Relaxed structures: F-43m GaAs(100) on Cmcm Sr3Sn2O7(100)

2 cells of GaAs(100) on 1 of Sr3Sn2O7(100), with [001] along [001]; the film is strained by +2.5% and +1.1% in the plane and −1.6% along its normal. The learned potential PET-MAD placed the film on the substrate, for up to three pairs of terminations. DFT then relaxed up to 6 Å on each side of the interface, with the rest of the substrate held and the rest of the film rigid, and the same atoms of each slab alone.

The interface (16 As, 16 Ga, 28 O, 8 Sn and 12 Sr atoms), relaxed in r2SCAN+rVV10:
80
Lattice="5.7091 0 0 0 5.7909 0 0 0 53.76" pbc="T T F"
O 1.438 1.78 6.512
O 4.27 4.007 6.512
Sr 4.271 1.554 6.733
Sr 1.43 4.234 6.734
O 5.701 0.005 8.256
O 2.845 5.782 8.27
Sn 1.426 1.437 8.511
Sn 4.282 4.35 8.511
O 0.005 2.9 8.821
O 2.86 2.887 8.829
O 1.421 1.052 10.53
Sr 4.281 1.466 10.541
Sr 1.431 4.325 10.539
O 4.282 4.738 10.53
O 0 2.896 12.251
O 2.854 2.896 12.251
Sn 1.427 1.442 12.547
Sn 4.282 4.349 12.547
O 0 0 12.789
O 2.854 0 12.789
Sr 4.282 1.51 14.362
Sr 1.427 4.281 14.362
O 1.427 1.758 14.573
O 4.282 4.033 14.573
O 4.282 1.137 16.745
O 1.427 4.654 16.745
Sr 1.427 1.386 16.956
Sr 4.282 4.405 16.956
O 0 2.896 18.529
O 2.854 2.896 18.529
Sn 4.282 1.453 18.771
Sn 1.427 4.338 18.771
O 0 0 19.067
O 2.854 0 19.067
Sr 1.498 1.446 20.77
O 4.196 1.831 20.805
O 1.381 3.952 20.779
Sr 4.336 4.361 20.791
O 0.198 0.217 22.492
O 3.003 5.588 22.558
Sn 4.24 1.467 22.817
Sn 1.375 4.364 22.783
O 5.45 3.17 23.038
O 2.597 2.73 23.093
O 4.439 1.077 24.74
Sr 1.163 1.532 24.738
Sr 4.08 4.461 24.712
O 1.418 4.634 24.918
Ga 1.156 4.716 26.804
As 2.617 0.642 27.549
As 5.178 3.208 27.515
Ga 1.026 1.879 29.001
Ga 3.91 4.816 28.979
As 5.297 0.472 30.401
As 2.446 3.375 30.363
Ga 3.864 1.932 31.764
Ga 1.027 4.815 31.767
As 2.448 0.475 33.156
As 5.303 3.371 33.156
Ga 1.021 1.923 34.545
Ga 3.875 4.819 34.545
As 5.303 0.475 35.935
As 2.448 3.371 35.935
Ga 3.875 1.923 37.324
Ga 1.021 4.819 37.324
As 2.448 0.475 38.714
As 5.303 3.371 38.714
Ga 1.021 1.923 40.103
Ga 3.875 4.819 40.103
As 5.303 0.475 41.492
As 2.448 3.371 41.492
Ga 3.875 1.923 42.882
Ga 1.021 4.819 42.882
As 2.446 0.475 44.263
As 5.301 3.376 44.261
Ga 1.019 1.929 45.686
Ga 3.873 4.817 45.688
As 5.486 0.3 47.168
Ga 3.868 1.929 47.25
As 2.257 3.561 47.171

The strained slab of F-43m GaAs(100) alone (16 As and 16 Ga atoms), relaxed in r2SCAN+rVV10:
32
Lattice="5.7091 0 0 0 5.7909 0 0 0 33.6" pbc="T T F"
Ga 1.007 4.843 6.818
As 2.619 0.68 6.947
As 5.105 3.216 6.947
Ga 1.007 1.948 8.441
Ga 3.862 4.843 8.447
As 5.288 0.502 9.859
As 2.437 3.391 9.859
Ga 3.863 1.947 11.248
Ga 1.008 4.842 11.245
As 2.437 0.498 12.636
As 5.291 3.393 12.636
Ga 1.01 1.945 14.025
Ga 3.864 4.841 14.025
As 5.291 0.498 15.415
As 2.437 3.393 15.415
Ga 3.864 1.945 16.804
Ga 1.01 4.841 16.804
As 2.437 0.498 18.194
As 5.291 3.393 18.194
Ga 1.01 1.945 19.583
Ga 3.864 4.841 19.583
As 5.291 0.498 20.972
As 2.437 3.393 20.972
Ga 3.864 1.945 22.362
Ga 1.01 4.841 22.362
As 2.434 0.497 23.743
As 5.29 3.398 23.741
Ga 1.008 1.951 25.166
Ga 3.862 4.84 25.168
As 5.474 0.322 26.648
Ga 3.857 1.951 26.73
As 2.246 3.584 26.651

The interface (16 As, 16 Ga, 28 O, 8 Sn and 12 Sr atoms), relaxed in r2SCAN+rVV10:
80
Lattice="5.7091 0 0 0 5.7909 0 0 0 56" pbc="T T F"
O 1.438 1.78 6.779
O 4.27 4.007 6.779
Sr 4.271 1.554 6.999
Sr 1.43 4.234 7.001
O 5.701 0.005 8.523
O 2.845 5.782 8.537
Sn 1.426 1.437 8.777
Sn 4.282 4.35 8.778
O 0.005 2.9 9.088
O 2.86 2.887 9.095
O 1.421 1.052 10.797
Sr 4.281 1.466 10.808
Sr 1.431 4.325 10.806
O 4.282 4.738 10.797
O 0 2.896 12.518
O 2.854 2.896 12.518
Sn 1.427 1.442 12.813
Sn 4.282 4.349 12.813
O 0 0 13.056
O 2.854 0 13.056
Sr 4.282 1.51 14.628
Sr 1.427 4.281 14.628
O 1.427 1.758 14.84
O 4.282 4.033 14.84
O 4.282 1.137 17.012
O 1.427 4.654 17.012
Sr 1.427 1.386 17.223
Sr 4.282 4.405 17.223
O 0 2.896 18.796
O 2.854 2.896 18.796
Sn 4.282 1.453 19.038
Sn 1.427 4.338 19.038
O 0 0 19.334
O 2.854 0 19.334
O 4.342 1.857 21.039
Sr 4.211 4.356 21.046
Sr 1.367 1.43 21.056
O 1.504 3.951 21.08
O 5.529 5.595 22.747
O 2.718 0.198 22.777
Sn 4.329 1.437 23.032
Sn 1.472 4.337 23.098
O 0.233 2.641 23.357
O 3.111 3.063 23.379
Sr 1.663 1.377 25.003
Sr 4.544 4.34 25.029
O 1.31 4.742 25.027
O 4.136 0.959 25.13
As 4.812 1.681 26.748
Ga 2.771 2.952 27.789
Ga 5.67 5.787 28.274
As 1.69 1.266 29.399
As 4.448 4.035 29.387
Ga 0.237 2.672 30.83
Ga 3.065 5.559 30.814
As 4.496 1.223 32.201
As 1.651 4.121 32.228
Ga 3.071 2.67 33.607
Ga 0.217 5.565 33.607
As 1.644 1.222 34.996
As 4.499 4.118 34.996
Ga 0.217 2.67 36.386
Ga 3.071 5.565 36.386
As 4.499 1.222 37.775
As 1.644 4.118 37.775
Ga 3.071 2.67 39.164
Ga 0.217 5.565 39.164
As 1.644 1.222 40.554
As 4.499 4.118 40.554
Ga 0.217 2.67 41.943
Ga 3.071 5.565 41.943
As 4.499 1.222 43.332
As 1.644 4.118 43.332
Ga 3.082 2.649 44.722
Ga 0.201 5.582 44.728
As 1.643 1.224 46.143
As 4.494 4.115 46.126
Ga 0.579 3.038 47.426
Ga 2.702 5.19 47.423
As 1.601 4.158 49.2

The strained slab of F-43m GaAs(100) alone (16 As and 16 Ga atoms), relaxed in r2SCAN+rVV10:
32
Lattice="5.7091 0 0 0 5.7909 0 0 0 36" pbc="T T F"
As 4.517 1.274 6.569
Ga 5.533 0.176 8.343
Ga 3.433 2.303 8.343
As 4.481 4.139 9.633
As 1.632 1.238 9.652
Ga 0.217 2.709 11.05
Ga 3.049 5.572 11.058
As 4.489 1.246 12.438
As 1.632 4.139 12.456
Ga 3.061 2.692 13.833
Ga 0.206 5.587 13.833
As 1.633 1.244 15.223
As 4.488 4.14 15.223
Ga 0.206 2.692 16.612
Ga 3.061 5.587 16.612
As 4.488 1.244 18.001
As 1.633 4.14 18.001
Ga 3.061 2.692 19.391
Ga 0.206 5.587 19.391
As 1.633 1.244 20.78
As 4.488 4.14 20.78
Ga 0.206 2.692 22.169
Ga 3.061 5.587 22.169
As 4.488 1.244 23.559
As 1.633 4.14 23.559
Ga 3.071 2.671 24.948
Ga 0.19 5.604 24.955
As 1.632 1.246 26.369
As 4.483 4.137 26.352
Ga 2.691 5.212 27.649
Ga 0.568 3.06 27.652
As 1.591 4.18 29.427
